Relaxed structures: Cr(110) on HfO2(101) (tetragonal zirconia structure)

The metal film is strained to fit the substrate, and the learned potential PET-MAD placed it. DFT then relaxed the substrate's upper half and the film's two nearest planes, with the rest of the film rigid.

The substrate's slab alone (30 Hf and 60 O atoms), relaxed in r2SCAN+rVV10:
90
Lattice="-6.2853 -7.1372 0 6.2853 -10.7058 0 0 0 26.2715" pbc="T T F"
O -1.037 -12.677 5.5
O -1.037 -9.108 5.5
O 5.249 -9.108 5.5
O -1.037 -5.54 5.5
O -1.037 -1.971 5.5
O 1.784 -14.319 5.749
O 1.784 -10.75 5.749
O -4.501 -7.182 5.749
O 1.784 -7.182 5.749
O 1.784 -3.613 5.749
Hf 0.816 -16.124 6.359
Hf 0.816 -12.555 6.359
Hf -2.248 -10.643 6.448
Hf 4.037 -10.643 6.448
Hf 0.816 -8.986 6.359
Hf -2.248 -7.074 6.448
Hf 4.037 -7.074 6.448
Hf 0.816 -5.418 6.359
Hf -2.248 -3.506 6.448
Hf 0.816 -1.849 6.359
O -3.081 -12.484 7.045
O 3.204 -12.484 7.045
O -3.081 -8.916 7.045
O 3.204 -8.916 7.045
O -3.081 -5.347 7.045
O -0.379 -14.399 7.266
O -0.379 -10.83 7.266
O 5.906 -10.83 7.266
O -0.379 -7.262 7.266
O -0.379 -3.693 7.266
O 1.049 -16.176 8.417
O 1.049 -12.607 8.417
O 1.049 -9.038 8.417
O 1.049 -5.47 8.417
O 1.049 -1.901 8.417
O -2.503 -10.706 8.719
O 3.783 -10.706 8.719
O -2.503 -7.137 8.719
O 3.783 -7.137 8.719
O -2.503 -3.569 8.719
Hf -0.207 -14.274 9.303
Hf 2.936 -12.49 9.303
Hf -0.207 -10.706 9.303
Hf 6.078 -10.706 9.303
Hf -3.349 -8.921 9.303
Hf 2.936 -8.921 9.303
Hf -0.207 -7.137 9.303
Hf -3.349 -5.353 9.303
Hf 2.936 -5.353 9.303
Hf -0.207 -3.569 9.303
O -1.091 -12.494 9.901
O -1.091 -8.926 9.901
O 5.194 -8.926 9.901
O -1.091 -5.357 9.901
O -1.091 -1.789 9.901
O 1.674 -14.391 10.186
O 1.674 -10.823 10.186
O -4.611 -7.254 10.186
O 1.674 -7.254 10.186
O 1.674 -3.685 10.186
O 3.089 -12.612 11.343
O -3.196 -9.043 11.343
O 3.089 -9.043 11.343
O -3.196 -5.475 11.343
O 3.089 -5.475 11.343
O -0.474 -14.275 11.559
O -0.474 -10.707 11.559
O 5.811 -10.707 11.559
O -0.474 -7.138 11.559
O -0.474 -3.57 11.559
Hf 1.898 -14.337 12.246
Hf -1.322 -12.44 12.152
Hf 1.898 -10.768 12.246
Hf -1.322 -8.871 12.152
Hf 4.963 -8.871 12.152
Hf -4.387 -7.2 12.246
Hf 1.898 -7.2 12.246
Hf -1.322 -5.303 12.152
Hf 1.898 -3.631 12.246
Hf -1.322 -1.734 12.152
O 0.933 -16.104 12.862
O 0.933 -12.535 12.862
O 0.933 -8.967 12.861
O 0.933 -5.398 12.862
O 0.933 -1.83 12.862
O -2.524 -10.879 13.096
O 3.761 -10.879 13.096
O -2.524 -7.31 13.096
O 3.761 -7.31 13.096
O -2.524 -3.742 13.096

The strained film alone (72 Cr atoms), relaxed in r2SCAN+rVV10:
72
Lattice="-6.2853 -7.1372 0 6.2853 -10.7058 0 0 0 26.2715" pbc="T T F"
Cr 0.545 -15.537 15.277
Cr -1.201 -13.554 15.277
Cr 1.243 -12.761 15.277
Cr 3.687 -11.968 15.277
Cr -2.947 -11.572 15.277
Cr -0.503 -10.779 15.277
Cr 1.941 -9.986 15.277
Cr -4.693 -9.589 15.277
Cr 4.386 -9.193 15.277
Cr -2.249 -8.796 15.277
Cr 0.196 -8.003 15.277
Cr 2.64 -7.21 15.277
Cr -3.995 -6.814 15.277
Cr -1.55 -6.021 15.277
Cr 0.894 -5.228 15.277
Cr -3.296 -4.038 15.277
Cr -0.852 -3.245 15.277
Cr -0.154 -0.47 15.277
Cr 0.196 -16.925 17.349
Cr -1.55 -14.942 17.349
Cr 0.894 -14.149 17.349
Cr 3.338 -13.356 17.349
Cr -0.852 -12.167 17.349
Cr 1.592 -11.373 17.349
Cr 4.037 -10.58 17.349
Cr -2.598 -10.184 17.349
Cr -0.154 -9.391 17.349
Cr 2.291 -8.598 17.349
Cr -4.344 -8.201 17.349
Cr -1.9 -7.408 17.349
Cr 0.545 -6.615 17.349
Cr 2.989 -5.822 17.349
Cr -3.645 -5.426 17.349
Cr -1.201 -4.633 17.349
Cr 1.243 -3.84 17.349
Cr -0.503 -1.857 17.349
Cr 0.545 -15.537 19.426
Cr -1.201 -13.554 19.425
Cr 1.243 -12.761 19.426
Cr 3.687 -11.968 19.425
Cr -2.947 -11.572 19.426
Cr -0.503 -10.779 19.425
Cr 1.941 -9.986 19.426
Cr -4.693 -9.589 19.425
Cr 4.386 -9.193 19.425
Cr -2.249 -8.796 19.426
Cr 0.196 -8.003 19.425
Cr 2.64 -7.21 19.426
Cr -3.995 -6.814 19.425
Cr -1.55 -6.021 19.426
Cr 0.894 -5.228 19.425
Cr -3.296 -4.038 19.425
Cr -0.852 -3.245 19.426
Cr -0.154 -0.469 19.426
Cr 0.196 -16.925 21.508
Cr -1.55 -14.942 21.508
Cr 0.894 -14.149 21.508
Cr 3.338 -13.356 21.508
Cr -0.852 -12.166 21.508
Cr 1.592 -11.373 21.508
Cr 4.037 -10.58 21.508
Cr -2.598 -10.184 21.508
Cr -0.154 -9.391 21.508
Cr 2.291 -8.598 21.508
Cr -4.344 -8.201 21.508
Cr -1.9 -7.408 21.508
Cr 0.545 -6.615 21.508
Cr 2.989 -5.822 21.508
Cr -3.646 -5.426 21.508
Cr -1.201 -4.633 21.508
Cr 1.243 -3.84 21.508
Cr -0.503 -1.857 21.508
